Relaxed structures from a DFT study of these cases:
- an O vacancy with added N near the interface of amorphous HfO2 on amorphous In2O3
- an O vacancy near the interface of amorphous HfO2 on amorphous In2O3

They can include metastable forms and reference structures, such as a clean host or a free molecule. Learned potentials proposed many of the starting structures, and made any amorphous part.

A periodic cell (Hf40In52NO157, charge +1), relaxed in r2SCAN:
250
Lattice="11 0 0 0 11 0 0 0 26.2338" pbc="T T T"
O 10.909 9.522 0.007
O 9.543 7.173 0.217
Hf 7.732 8.24 0.153
O 5.895 9.525 0.206
Hf 5.584 5.498 0.279
O 0.033 4.632 0.421
In 1.856 5.755 0.512
In 9.862 0.274 0.604
O 1.097 0.834 0.599
O 3.946 6.524 0.584
O 7.742 0.941 0.735
O 2.731 3.726 1.014
O 2.855 9.645 1.153
In 5.742 0.381 1.362
In 0.78 2.95 1.445
In 4.457 8.352 1.509
O 3.781 1.294 1.592
O 8.713 9.389 1.614
O 6.577 7.343 1.724
O 9.935 2.018 1.89
In 10.719 8.325 1.882
In 7.94 2.874 1.999
O 5.608 4.643 2.066
O 1.456 7.164 2.13
In 2.152 0.136 2.47
O 6.101 2.045 2.636
In 4.202 3.097 2.681
O 0.946 4.666 2.983
O 0.256 10.114 3.081
O 5.631 10.077 3.103
O 8.217 4.677 3.174
O 1.355 1.917 3.33
In 7.503 9.06 3.251
In 6.354 6.01 3.454
O 4.335 7.414 3.468
In 10.146 5.357 3.657
O 9.866 7.45 3.688
In 2.398 6.382 3.796
In 10.291 1.397 3.922
O 8.267 1.945 4.01
O 3.492 4.498 4.173
In 6.367 0.879 4.485
O 2.727 10.467 4.492
O 4.319 1.987 4.6
O 7.04 7.596 4.608
In 1.584 3.547 4.702
O 7.996 10.385 4.774
In 4.329 8.976 4.945
O 10.409 3.353 4.979
In 0.856 9.515 5.041
In 8.175 3.644 5.266
O 6.34 4.949 5.334
O 2.312 7.964 5.312
O 1.274 5.533 5.615
In 8.879 7.498 5.647
O 10.771 0.398 5.673
O 9.213 5.476 5.727
In 4.807 3.592 5.833
O 5.152 10.73 5.999
In 3.248 0.804 6.087
O 6.75 2.328 6.175
O 1.925 2.495 6.475
O 10.386 8.772 6.45
In 9.041 10.471 6.545
O 4.672 7.891 6.792
In 10.763 4.777 6.99
In 2.612 6.635 7.012
In 6.027 6.208 7.057
O 4.152 5.098 7.21
O 7.59 7.645 7.323
In 0.379 1.476 7.523
O 4.339 2.212 7.517
O 1.881 10.793 7.543
In 6.084 1.027 7.685
O 9.888 2.996 7.8
O 7.42 10.373 7.824
O 1.534 4.863 8.226
In 5.843 8.991 8.254
O 10.105 0.004 8.354
O 7.277 4.89 8.388
In 3.024 3.502 8.505
O 10.119 6.045 8.538
O 1.664 7.608 8.569
In 0.354 9.204 8.575
O 4.679 10.755 8.867
In 8.359 6.903 9.123
O 5.838 7.034 9.25
O 1.573 2.059 9.347
In 8.479 3.297 9.278
In 2.695 0.197 9.506
O 7.226 1.427 9.466
O 9.554 8.72 9.66
In 0.816 6.017 9.787
In 8.58 10.695 9.87
In 5.886 4.932 9.998
O 4.027 4.157 10.179
O 6.545 9.531 10.339
O 1.346 9.918 10.409
In 5.655 0.431 10.729
O 9.928 4.321 10.714
O 7.268 3.704 10.913
O 9.736 1.428 11.041
In 0.427 2.8 10.969
O 3.703 0.911 11.22
O 7.978 6.998 11.176
O 3.528 7.322 11.327
In 5.702 7.798 11.324
O 1.559 4.66 11.423
O 0.449 7.129 11.482
In 9.634 8.212 11.786
O 5.755 5.768 11.949
In 1.956 8.579 11.908
In 3.592 5.317 11.991
O 8.782 10.117 12.026
N 9.592 4.221 12.226
In 8.105 2.428 12.298
O 6.656 0.901 12.431
O 1.052 1.811 12.758
In 7.843 5.548 12.771
In 10.45 0.214 12.856
In 3.213 2.02 12.874
In 0.158 5.508 12.984
O 4.279 3.695 13.176
O 5.772 8.732 13.203
O 0.17 9.274 13.184
O 9.506 6.964 13.496
O 3.076 9.14 13.548
In 7.222 10.166 13.493
O 9.314 1.72 13.915
O 7.112 3.502 13.978
O 4.007 6.123 14.208
O 1.336 4.137 14.262
O 3.644 1 14.586
O 6.9 5.991 14.604
O 0.894 6.668 14.567
Hf 0.148 2.62 14.711
Hf 5.356 4.437 14.774
Hf 4.432 8.163 14.762
In 2.137 10.471 14.809
O 8.687 9.312 14.884
Hf 10.427 8.096 15.032
O 0.438 0.581 15.051
O 6.924 0.494 15.186
Hf 7.928 2.372 15.529
O 9.667 3.795 15.515
Hf 2.37 5.597 15.515
O 1.116 8.912 15.773
O 3.521 3.946 15.909
O 6.073 8.442 15.85
O 3.8 9.834 16.09
Hf 4.893 0.704 16.193
O 5.883 2.753 16.187
O 9.356 6.683 16.294
O 3.273 7.267 16.332
Hf 7.197 6.956 16.391
O 9.15 1.085 16.553
O 0.878 2.487 16.6
Hf 8.14 10.306 16.606
O 5.673 5.502 16.664
O 10.134 9.807 17.115
Hf 9.433 4.852 17.238
O 1.645 5.148 17.345
Hf 0.057 0.772 17.443
O 8.028 3.392 17.371
Hf 2.263 8.632 17.405
O 6.203 10.772 17.457
O 3.673 1.305 17.616
Hf 2.554 3.217 17.643
O 7.917 8.507 17.734
Hf 6.227 4.13 17.943
O 1.617 10.536 17.862
O 7.668 5.741 18.184
O 0.646 7.606 18.17
O 4.381 3.593 18.52
O 10.573 4.527 18.794
Hf 9.935 8.703 18.825
O 8.377 10.562 18.844
O 1.489 1.759 18.957
O 10.078 1.619 19.059
Hf 6.531 9.766 19.134
O 3.191 9.116 19.223
Hf 2.928 0.25 19.376
Hf 1.181 5.913 19.376
O 5.851 7.907 19.364
O 2.111 3.986 19.623
O 3.135 6.329 19.564
O 9.079 7.242 19.899
O 4.959 10.843 19.89
O 6.152 4.556 20.036
Hf 0.23 3.007 20.131
Hf 7.166 6.474 20.182
O 10.482 9.974 20.252
Hf 8.91 0.703 20.449
Hf 4.087 3.78 20.498
Hf 4.036 7.717 20.503
O 7.19 1.888 20.604
O 0.526 7.492 20.68
O 3.673 1.813 20.762
O 7.144 10.317 21.08
O 0.282 4.993 21.191
O 1.936 10.832 21.2
O 9.569 2.582 21.343
O 8.416 5.218 21.306
Hf 5.604 0.875 21.527
O 5.503 6.699 21.51
Hf 0.862 9.178 21.732
Hf 7.451 3.568 21.835
Hf 9.897 6.609 21.841
O 1.085 2.553 21.995
O 3.188 4.797 21.988
O 7.812 7.683 21.97
O 2.809 8.121 22.04
O 5.363 2.958 22.134
O 9.316 0.202 22.379
O 10.032 8.602 22.638
O 4.261 0.005 22.725
Hf 2.452 1.125 22.832
Hf 8.052 9.628 22.871
Hf 1.308 4.514 23.028
O 6.48 4.827 23.241
Hf 10.227 1.868 23.285
O 0.635 6.521 23.253
Hf 6.536 6.845 23.365
O 6.792 0.381 23.534
O 8.2 2.82 23.504
Hf 4.448 4.445 23.6
O 6.199 8.873 23.657
O 0.793 0.67 23.796
O 2.991 2.874 23.826
O 1.196 9.104 23.809
O 9.171 6.366 23.877
O 10.738 3.742 24.012
O 4.599 6.474 23.986
Hf 2.67 7.372 23.99
O 2.507 5.293 24.524
Hf 5.052 10.36 24.518
Hf 10.509 7.943 24.666
O 8.638 9.109 24.791
O 3.128 0.449 24.873
O 3.578 8.95 24.893
O 9.372 1.2 25.029
Hf 7.44 1.828 25.091
In 9.423 4.872 25.366
O 6.9 6.624 25.447
O 4.965 3.914 25.501
O 5.483 1.187 25.581
O 1.349 7.487 25.618
Hf 1.845 10.057 25.611
In 3.526 2.264 25.878
O 7.844 3.687 26.191

A periodic cell (Hf40In52NO157, net moment 1 μB), relaxed in r2SCAN:
250
Lattice="11 0 0 0 11 0 0 0 26.2338" pbc="T T T"
O 10.903 9.52 0.023
O 9.533 7.168 0.227
Hf 7.722 8.231 0.182
O 5.89 9.522 0.207
Hf 5.528 5.54 0.291
O 0.03 4.63 0.42
In 9.865 0.274 0.6
O 1.101 0.845 0.579
In 1.824 5.779 0.602
O 3.898 6.562 0.611
O 7.756 0.917 0.737
O 2.746 3.734 0.997
O 2.857 9.676 1.138
In 5.756 0.385 1.363
In 0.797 2.951 1.421
O 3.8 1.308 1.589
In 4.443 8.378 1.566
O 6.541 7.34 1.739
O 8.694 9.358 1.658
O 9.942 2.019 1.868
In 10.701 8.352 1.925
In 7.959 2.887 2.02
O 5.603 4.656 2.061
O 1.472 7.264 2.156
In 2.162 0.153 2.46
O 6.121 2.05 2.634
In 4.212 3.113 2.68
O 1.037 4.753 2.921
O 8.294 4.754 2.97
O 5.619 10.088 3.093
O 0.229 10.182 3.087
O 1.394 1.95 3.289
In 7.464 9.053 3.293
In 6.54 5.92 3.44
O 4.284 7.491 3.508
In 10.175 5.327 3.629
O 9.94 7.444 3.74
In 2.394 6.437 3.829
In 10.312 1.403 3.879
O 8.28 1.997 4.056
O 3.529 4.519 4.181
In 6.36 0.905 4.497
O 2.704 10.504 4.484
O 4.331 1.998 4.598
O 7.104 7.536 4.612
In 1.618 3.587 4.664
O 10.469 3.394 4.779
O 7.95 10.406 4.791
In 4.28 9.005 4.993
In 0.84 9.565 5.056
O 6.441 4.885 5.34
O 2.287 8.016 5.379
In 8.322 3.515 5.526
O 1.299 5.56 5.599
O 10.736 0.438 5.66
O 9.241 5.439 5.691
In 8.944 7.468 5.69
In 4.836 3.608 5.826
O 5.12 10.738 6.011
In 3.227 0.84 6.082
O 6.731 2.277 6.216
O 1.891 2.527 6.45
O 10.373 8.84 6.458
In 9.007 10.511 6.554
O 4.681 7.89 6.819
In 10.796 4.845 7.005
In 6.064 6.207 7.019
In 2.638 6.665 7.058
O 4.199 5.112 7.203
O 7.584 7.674 7.309
O 9.666 2.994 7.388
In 0.352 1.512 7.494
O 4.305 2.223 7.512
O 1.856 10.82 7.514
In 6.037 1.026 7.727
O 7.403 10.399 7.867
O 1.592 4.926 8.175
O 10.193 6.414 8.273
In 5.845 8.981 8.28
O 10.085 0.059 8.354
O 7.332 4.899 8.367
In 3.025 3.519 8.528
O 1.718 7.637 8.64
In 0.317 9.163 8.564
O 4.647 10.748 8.891
In 8.377 6.919 9.106
In 8.563 3.296 9.204
O 1.536 2.092 9.33
O 5.902 7.021 9.272
In 2.64 0.228 9.489
O 7.184 1.499 9.501
In 0.716 5.966 9.75
O 9.517 8.777 9.676
O 10.303 4.245 9.91
In 8.562 10.741 9.885
In 5.979 4.915 10.018
O 4.107 4.142 10.171
O 6.53 9.533 10.361
O 1.306 9.937 10.398
In 5.603 0.411 10.751
O 7.521 3.863 10.948
O 9.678 1.436 11.045
In 0.352 2.875 11.007
O 3.654 0.923 11.221
O 8.047 6.943 11.176
O 3.576 7.335 11.336
In 5.737 7.777 11.343
O 0.438 7.136 11.446
O 1.601 4.697 11.462
In 9.641 8.234 11.788
In 1.971 8.575 11.846
In 3.623 5.32 11.967
O 5.792 5.747 11.969
O 8.763 10.122 12.043
In 8.089 2.413 12.304
O 6.623 0.905 12.43
O 1.016 1.816 12.749
N 9.665 4.111 12.673
In 10.438 0.217 12.848
In 7.916 5.51 12.803
In 3.168 2.041 12.878
In 0.211 5.546 12.984
O 4.27 3.692 13.173
O 5.774 8.728 13.214
O 0.185 9.293 13.182
O 9.526 6.999 13.501
O 3.062 9.124 13.523
In 7.213 10.173 13.5
O 9.262 1.655 13.941
O 7.055 3.44 13.993
O 4.016 6.118 14.218
O 1.352 4.129 14.295
O 3.623 0.994 14.574
O 6.934 5.948 14.62
O 0.899 6.672 14.601
Hf 0.108 2.646 14.687
Hf 5.352 4.418 14.773
Hf 4.413 8.158 14.754
In 2.109 10.461 14.764
O 8.667 9.298 14.894
O 0.435 0.608 15.064
Hf 10.413 8.093 15.053
O 6.892 0.472 15.198
Hf 7.902 2.35 15.548
O 9.623 3.767 15.548
Hf 2.378 5.585 15.526
O 1.108 8.926 15.773
O 3.524 3.929 15.919
O 6.051 8.415 15.854
O 3.775 9.83 16.075
Hf 4.867 0.688 16.189
O 5.866 2.732 16.215
O 9.35 6.669 16.309
O 3.266 7.268 16.337
Hf 7.183 6.938 16.396
O 9.12 1.059 16.576
O 0.844 2.508 16.601
Hf 8.117 10.285 16.613
O 5.66 5.489 16.667
O 10.117 9.781 17.108
Hf 9.404 4.837 17.258
Hf 0.049 0.771 17.419
O 8.005 3.369 17.405
O 1.659 5.145 17.361
Hf 2.253 8.636 17.4
O 6.174 10.748 17.463
O 3.653 1.285 17.619
Hf 2.537 3.205 17.643
O 7.898 8.489 17.741
O 1.588 10.525 17.887
Hf 6.204 4.115 17.95
O 7.649 5.729 18.195
O 0.642 7.6 18.174
O 4.365 3.568 18.533
O 10.568 4.52 18.797
Hf 9.925 8.693 18.827
O 8.363 10.544 18.846
O 1.485 1.756 18.954
O 10.077 1.602 19.056
Hf 6.515 9.753 19.141
O 3.188 9.107 19.223
Hf 2.916 0.24 19.384
Hf 1.177 5.906 19.381
O 5.838 7.895 19.376
O 2.102 3.977 19.631
O 3.129 6.322 19.582
O 9.068 7.231 19.902
O 4.95 10.834 19.904
O 6.133 4.548 20.048
Hf 0.225 2.997 20.131
Hf 7.152 6.465 20.195
O 10.463 9.958 20.262
Hf 8.909 0.686 20.445
Hf 4.075 3.76 20.509
Hf 4.024 7.712 20.521
O 7.185 1.871 20.604
O 0.515 7.484 20.687
O 3.651 1.797 20.784
O 7.14 10.298 21.084
O 0.276 4.985 21.195
O 1.921 10.817 21.204
O 9.566 2.567 21.338
O 8.412 5.203 21.304
Hf 5.607 0.855 21.545
O 5.493 6.701 21.531
Hf 0.849 9.166 21.747
Hf 7.442 3.554 21.833
Hf 9.887 6.598 21.847
O 1.078 2.543 21.998
O 3.185 4.791 21.99
O 7.807 7.668 21.977
O 5.359 2.938 22.14
O 2.793 8.106 22.057
O 9.312 0.19 22.378
O 10.02 8.591 22.65
O 4.251 10.982 22.727
Hf 2.458 1.119 22.83
Hf 8.044 9.618 22.878
Hf 1.302 4.508 23.036
O 6.474 4.819 23.233
Hf 10.228 1.857 23.279
O 0.613 6.506 23.262
Hf 6.544 6.833 23.387
O 6.78 0.366 23.52
O 8.196 2.796 23.491
Hf 4.442 4.445 23.609
O 6.19 8.861 23.657
O 0.798 0.654 23.795
O 2.993 2.868 23.826
O 1.179 9.087 23.825
O 9.144 6.355 23.883
O 10.73 3.73 24.014
O 4.606 6.468 24.026
Hf 2.657 7.359 24.016
O 2.508 5.285 24.514
Hf 5.05 10.347 24.528
Hf 10.494 7.93 24.684
O 8.619 9.097 24.804
O 3.135 0.455 24.873
O 3.562 8.952 24.892
O 9.376 1.176 25.016
Hf 7.451 1.824 25.1
In 9.416 4.864 25.376
O 4.97 3.929 25.508
O 6.893 6.613 25.469
O 5.495 1.184 25.577
O 1.328 7.458 25.628
Hf 1.836 10.075 25.605
In 3.544 2.269 25.877
O 7.873 3.637 26.171

A periodic cell (Hf40In52NO157, charge +2, net moment 1 μB), relaxed in r2SCAN:
250
Lattice="11 0 0 0 11 0 0 0 26.2338" pbc="T T T"
O 10.906 9.52 0.005
O 9.545 7.17 0.217
Hf 7.734 8.238 0.158
O 5.893 9.516 0.208
Hf 5.608 5.48 0.294
O 0.042 4.631 0.424
In 1.866 5.753 0.502
In 9.859 0.273 0.604
O 1.095 0.831 0.6
O 3.964 6.505 0.579
O 7.74 0.941 0.735
O 2.736 3.723 1.018
O 2.855 9.639 1.149
In 5.74 0.371 1.363
In 0.783 2.95 1.447
In 4.452 8.339 1.498
O 3.781 1.287 1.591
O 8.712 9.382 1.62
O 6.592 7.327 1.731
O 9.935 2.021 1.888
In 10.72 8.316 1.88
In 7.938 2.869 2.01
O 5.617 4.623 2.079
O 1.464 7.161 2.119
In 2.149 0.13 2.466
O 6.1 2.031 2.641
In 4.199 3.084 2.685
O 0.95 4.668 2.997
O 0.251 10.109 3.077
O 5.624 10.061 3.106
O 8.223 4.667 3.194
In 7.492 9.038 3.247
O 1.359 1.914 3.332
In 6.357 5.993 3.463
O 4.341 7.392 3.456
In 10.148 5.348 3.681
O 9.883 7.444 3.704
In 2.4 6.364 3.781
In 10.294 1.39 3.911
O 8.266 1.925 4.017
O 3.495 4.481 4.186
In 6.366 0.862 4.483
O 2.721 10.449 4.482
O 4.324 1.962 4.601
O 7.039 7.579 4.619
In 1.577 3.545 4.712
O 7.975 10.357 4.778
In 4.33 8.958 4.926
O 10.403 3.337 4.989
In 0.85 9.492 5.028
In 8.187 3.622 5.281
O 6.354 4.918 5.341
O 2.317 7.949 5.294
O 1.272 5.524 5.635
In 8.877 7.49 5.648
O 10.761 0.384 5.662
In 4.815 3.563 5.831
O 9.219 5.468 5.766
O 5.138 10.702 6.002
In 3.228 0.785 6.066
O 6.754 2.298 6.192
O 1.923 2.487 6.476
O 10.381 8.765 6.46
In 9.032 10.466 6.53
O 4.687 7.841 6.767
In 10.769 4.8 7.038
In 2.649 6.625 6.987
In 6.055 6.162 7.061
O 4.178 5.059 7.223
O 7.602 7.612 7.348
In 0.358 1.475 7.492
O 4.317 2.167 7.516
O 1.845 10.778 7.52
In 6.043 0.979 7.671
O 9.915 3.016 7.847
O 7.416 10.356 7.826
O 1.573 4.878 8.238
In 5.849 8.944 8.226
O 10.08 0.01 8.35
O 7.319 4.846 8.424
In 3.034 3.485 8.492
O 1.712 7.648 8.532
O 10.174 6.046 8.629
In 0.33 9.195 8.55
O 4.64 10.67 8.859
In 8.376 6.863 9.148
O 5.831 6.994 9.246
O 1.569 2.046 9.32
In 8.466 3.152 9.32
In 2.663 0.165 9.466
O 7.099 1.395 9.495
O 9.542 8.72 9.673
In 0.943 6.088 9.782
In 8.54 10.683 9.836
In 5.892 4.888 9.986
O 4.034 4.113 10.189
O 6.559 9.499 10.332
O 1.312 9.909 10.398
In 5.576 0.34 10.714
O 9.541 1.714 10.818
O 9.893 4.378 10.829
In 0.437 2.781 10.91
O 7.304 3.734 10.962
O 3.638 0.868 11.21
O 7.971 7.024 11.202
O 3.499 7.295 11.313
In 5.683 7.775 11.293
O 1.556 4.646 11.404
O 0.474 7.149 11.484
In 9.642 8.239 11.79
O 5.74 5.755 11.936
In 1.972 8.612 11.903
In 3.603 5.291 11.989
O 8.835 10.229 12.017
N 9.624 4.483 12.154
In 7.923 2.325 12.287
O 6.516 0.82 12.454
O 0.989 1.817 12.714
In 7.775 5.58 12.79
In 3.192 2.006 12.853
In 10.454 0.174 13.046
In 0.269 5.578 12.999
O 4.271 3.674 13.183
O 5.773 8.696 13.176
O 0.165 9.222 13.196
O 9.522 6.953 13.495
O 3.086 9.152 13.55
In 7.213 10.127 13.494
O 9.322 1.833 13.819
O 7.109 3.504 13.948
O 4.015 6.12 14.217
O 1.361 4.145 14.254
O 3.629 1.028 14.589
O 6.89 5.975 14.636
O 0.91 6.677 14.629
Hf 0.161 2.658 14.723
Hf 5.336 4.431 14.792
Hf 4.442 8.169 14.761
O 8.741 9.375 14.844
In 2.171 10.483 14.844
O 0.437 0.585 14.988
Hf 10.437 8.098 15.052
O 6.956 0.518 15.165
Hf 7.937 2.402 15.524
O 9.682 3.818 15.521
Hf 2.396 5.608 15.552
O 6.114 8.467 15.802
O 1.124 8.935 15.774
O 3.53 3.947 15.918
O 3.835 9.843 16.083
Hf 4.905 0.724 16.193
O 5.895 2.767 16.176
O 9.337 6.698 16.294
O 3.289 7.286 16.341
Hf 7.187 6.964 16.419
O 9.187 1.109 16.499
O 0.905 2.457 16.584
Hf 8.154 10.331 16.598
O 5.66 5.512 16.688
O 10.141 9.825 17.116
Hf 9.427 4.872 17.252
O 8.03 3.402 17.366
O 1.655 5.141 17.357
Hf 2.259 8.637 17.422
O 6.221 10.795 17.442
Hf 0.055 0.782 17.478
O 3.684 1.311 17.614
Hf 2.562 3.212 17.665
O 7.921 8.529 17.714
O 1.635 10.554 17.843
Hf 6.231 4.141 17.962
O 7.671 5.748 18.196
O 0.642 7.608 18.155
O 4.387 3.591 18.525
O 10.577 4.538 18.791
Hf 9.94 8.713 18.833
O 8.383 10.588 18.826
O 1.489 1.766 18.959
O 10.072 1.641 19.056
Hf 6.539 9.782 19.127
O 3.19 9.135 19.219
O 5.857 7.922 19.346
Hf 2.937 0.257 19.387
Hf 1.184 5.92 19.387
O 3.13 6.36 19.546
O 2.119 3.992 19.63
O 9.06 7.274 19.901
O 4.969 10.848 19.889
O 6.147 4.567 20.044
Hf 0.232 3.02 20.145
Hf 7.159 6.489 20.202
O 10.489 9.996 20.24
Hf 8.907 0.714 20.454
Hf 4.095 3.776 20.511
Hf 4.038 7.735 20.5
O 7.19 1.898 20.604
O 0.51 7.507 20.663
O 3.676 1.813 20.763
O 7.161 10.319 21.069
O 0.286 4.999 21.187
O 1.936 10.84 21.196
O 9.57 2.587 21.347
O 8.425 5.221 21.293
Hf 5.613 0.876 21.541
O 5.498 6.725 21.504
Hf 0.863 9.186 21.734
Hf 7.455 3.577 21.841
Hf 9.894 6.616 21.845
O 1.089 2.561 21.995
O 3.193 4.803 21.985
O 7.811 7.677 21.983
O 2.8 8.133 22.026
O 5.365 2.957 22.14
O 9.315 0.208 22.379
O 10.03 8.61 22.633
O 4.256 0.005 22.722
Hf 2.452 1.13 22.837
Hf 8.054 9.633 22.874
Hf 1.311 4.517 23.032
O 6.474 4.843 23.226
O 0.645 6.53 23.238
Hf 10.225 1.873 23.294
Hf 6.521 6.859 23.377
O 6.785 0.394 23.519
O 8.198 2.833 23.511
Hf 4.446 4.452 23.606
O 6.196 8.888 23.649
O 0.79 0.675 23.795
O 2.991 2.88 23.827
O 1.194 9.111 23.806
O 9.188 6.366 23.88
O 10.741 3.748 24.014
O 4.588 6.485 23.968
Hf 2.665 7.379 23.981
O 2.509 5.297 24.523
Hf 5.046 10.364 24.518
Hf 10.509 7.947 24.665
O 8.634 9.107 24.79
O 3.125 0.453 24.872
O 3.575 8.953 24.889
O 9.365 1.203 25.03
Hf 7.435 1.838 25.097
In 9.429 4.877 25.378
O 6.897 6.626 25.445
O 4.975 3.912 25.499
O 5.484 1.183 25.582
O 1.35 7.489 25.612
Hf 1.842 10.059 25.614
In 3.529 2.264 25.88
O 7.836 3.698 26.201

A periodic cell (Hf40In52NO157, charge +1, net moment 2 μB), relaxed in r2SCAN:
250
Lattice="11 0 0 0 11 0 0 0 26.2338" pbc="T T T"
O 10.9 9.521 0.022
O 9.535 7.166 0.225
Hf 7.725 8.229 0.181
O 5.888 9.514 0.214
Hf 5.569 5.516 0.309
O 0.036 4.634 0.428
In 9.861 0.275 0.605
O 1.098 0.84 0.588
In 1.844 5.771 0.565
O 3.929 6.535 0.602
O 7.752 0.925 0.742
O 2.748 3.728 1.005
O 2.858 9.663 1.141
In 5.755 0.372 1.373
In 0.798 2.951 1.427
In 4.444 8.358 1.547
O 3.8 1.298 1.594
O 6.563 7.316 1.735
O 8.698 9.362 1.653
O 9.94 2.023 1.877
In 10.71 8.341 1.915
In 7.952 2.878 2.031
O 5.619 4.631 2.079
O 1.476 7.234 2.139
In 2.162 0.145 2.462
O 6.124 2.028 2.652
In 4.218 3.094 2.687
O 1.022 4.728 2.945
O 8.277 4.718 3.042
O 5.621 10.07 3.108
O 0.238 10.163 3.087
O 1.389 1.939 3.298
In 7.474 9.043 3.285
In 6.513 5.923 3.456
O 4.301 7.459 3.491
In 10.169 5.326 3.632
O 9.932 7.441 3.733
In 2.401 6.417 3.813
In 10.317 1.403 3.886
O 8.288 1.976 4.069
O 3.536 4.503 4.182
In 6.369 0.885 4.512
O 2.716 10.492 4.483
O 4.342 1.979 4.608
O 7.092 7.54 4.618
In 1.626 3.572 4.67
O 10.472 3.386 4.846
O 7.953 10.381 4.801
In 4.298 8.992 4.964
In 0.849 9.548 5.05
O 6.431 4.889 5.362
O 2.296 8.003 5.354
In 8.306 3.528 5.502
O 1.318 5.552 5.605
O 10.741 0.424 5.658
O 9.23 5.447 5.693
In 8.934 7.475 5.682
In 4.836 3.596 5.826
O 5.137 10.713 6.03
In 3.245 0.815 6.084
O 6.744 2.278 6.226
O 1.917 2.51 6.45
O 10.374 8.829 6.461
In 9.015 10.509 6.552
O 4.677 7.873 6.799
In 10.797 4.833 6.972
In 6.056 6.198 7.033
In 2.638 6.663 7.041
O 4.19 5.095 7.215
O 7.577 7.678 7.314
In 0.355 1.505 7.467
O 4.317 2.209 7.517
O 9.703 2.998 7.472
O 1.851 10.797 7.505
In 6.053 1.048 7.753
O 7.417 10.426 7.881
O 1.566 4.893 8.187
In 5.852 8.984 8.229
O 10.17 6.364 8.284
O 10.093 0.054 8.361
O 7.354 4.872 8.407
In 3.038 3.521 8.502
O 1.705 7.629 8.621
In 0.311 9.162 8.554
O 4.64 10.725 8.875
In 8.366 6.913 9.108
O 5.888 6.998 9.246
O 1.553 2.075 9.294
In 8.612 3.3 9.281
In 2.635 0.2 9.466
O 7.153 1.508 9.575
In 0.711 5.972 9.732
O 9.513 8.766 9.681
In 8.558 10.737 9.874
In 5.97 4.886 10.002
O 10.275 4.306 10.11
O 4.11 4.103 10.176
O 6.537 9.506 10.331
O 1.285 9.94 10.401
In 5.562 0.341 10.743
In 0.423 2.834 10.93
O 9.626 1.518 11.025
O 7.54 3.901 11.032
O 3.623 0.886 11.215
O 8.017 6.959 11.183
O 3.56 7.33 11.332
In 5.708 7.776 11.302
O 0.449 7.133 11.428
O 1.631 4.683 11.458
In 9.632 8.222 11.781
In 1.966 8.582 11.842
O 5.765 5.75 11.938
In 3.633 5.311 11.964
O 8.76 10.153 12.05
In 7.922 2.315 12.275
O 6.504 0.826 12.471
O 1.016 1.859 12.7
In 7.812 5.506 12.778
In 10.448 0.223 12.865
In 3.183 2.03 12.864
N 9.644 4.189 12.86
In 0.331 5.558 12.953
O 4.277 3.686 13.175
O 5.755 8.7 13.188
O 0.114 9.224 13.162
O 9.553 6.854 13.448
O 3.035 9.133 13.528
In 7.202 10.117 13.524
O 9.268 1.787 13.854
O 7.036 3.433 13.97
O 4.021 6.113 14.224
O 1.378 4.138 14.296
O 3.624 1.014 14.583
O 6.924 5.938 14.627
O 0.944 6.687 14.583
Hf 0.13 2.659 14.683
Hf 4.402 8.158 14.747
Hf 5.336 4.413 14.792
In 2.125 10.483 14.796
O 0.402 0.587 14.891
O 8.68 9.255 14.898
Hf 10.442 8.066 15.011
O 6.94 0.485 15.185
Hf 7.915 2.38 15.544
Hf 2.392 5.586 15.546
O 9.657 3.772 15.576
O 6.052 8.42 15.823
O 1.077 8.944 15.772
O 3.534 3.932 15.929
O 3.779 9.836 16.072
Hf 4.882 0.708 16.194
O 5.875 2.736 16.211
O 9.356 6.674 16.289
O 3.257 7.281 16.337
Hf 7.189 6.955 16.396
O 9.166 1.086 16.514
O 0.904 2.421 16.555
Hf 8.145 10.303 16.614
O 5.661 5.502 16.676
O 10.13 9.838 17.157
Hf 9.404 4.858 17.269
O 8.005 3.383 17.399
O 1.647 5.125 17.358
Hf 2.249 8.652 17.402
O 6.186 10.751 17.44
Hf 0.034 0.785 17.484
O 3.67 1.293 17.625
Hf 2.543 3.197 17.657
O 7.916 8.509 17.727
O 1.611 10.553 17.86
Hf 6.208 4.132 17.962
O 7.653 5.746 18.194
O 0.645 7.601 18.158
O 4.367 3.578 18.533
O 10.569 4.53 18.8
Hf 9.948 8.692 18.842
O 8.347 10.595 18.834
O 1.473 1.764 18.963
O 10.059 1.635 19.065
Hf 6.518 9.77 19.135
O 3.179 9.122 19.215
Hf 2.922 0.248 19.392
Hf 1.181 5.912 19.384
O 5.842 7.91 19.36
O 2.105 3.984 19.634
O 3.128 6.337 19.568
O 9.05 7.257 19.908
O 4.953 10.838 19.902
O 6.13 4.563 20.049
Hf 0.222 3.016 20.152
Hf 7.145 6.481 20.203
O 10.467 9.985 20.252
Hf 8.893 0.702 20.458
Hf 4.079 3.769 20.515
Hf 4.025 7.727 20.509
O 7.178 1.889 20.612
O 0.495 7.506 20.661
O 3.657 1.805 20.778
O 7.146 10.309 21.08
O 0.279 4.997 21.193
O 1.921 10.83 21.203
O 8.414 5.212 21.298
O 9.562 2.578 21.35
O 5.487 6.722 21.518
Hf 5.606 0.866 21.553
Hf 0.849 9.178 21.746
Hf 7.441 3.569 21.845
Hf 9.882 6.609 21.849
O 1.08 2.557 22.003
O 3.182 4.798 21.991
O 7.802 7.671 21.988
O 2.784 8.123 22.037
O 5.355 2.949 22.146
O 9.307 0.2 22.385
O 10.018 8.602 22.644
O 4.246 10.993 22.729
Hf 2.452 1.128 22.839
Hf 8.043 9.627 22.883
Hf 1.303 4.517 23.041
O 6.467 4.838 23.227
O 0.63 6.525 23.244
Hf 10.222 1.867 23.293
Hf 6.518 6.852 23.387
O 6.774 0.384 23.52
O 8.191 2.817 23.507
Hf 4.438 4.452 23.614
O 6.185 8.88 23.655
O 0.79 0.667 23.799
O 2.99 2.877 23.831
O 1.179 9.103 23.819
O 9.172 6.359 23.886
O 10.731 3.742 24.019
O 4.585 6.484 23.992
Hf 2.652 7.371 23.999
O 2.503 5.294 24.525
Hf 5.043 10.358 24.53
Hf 10.496 7.939 24.68
O 8.619 9.1 24.803
O 3.128 0.459 24.877
O 3.561 8.957 24.887
O 9.368 1.191 25.026
Hf 7.442 1.837 25.109
In 9.419 4.874 25.387
O 4.977 3.928 25.507
O 6.889 6.62 25.457
O 5.491 1.183 25.588
O 1.333 7.473 25.621
Hf 1.835 10.071 25.612
In 3.544 2.269 25.883
O 7.857 3.662 26.19
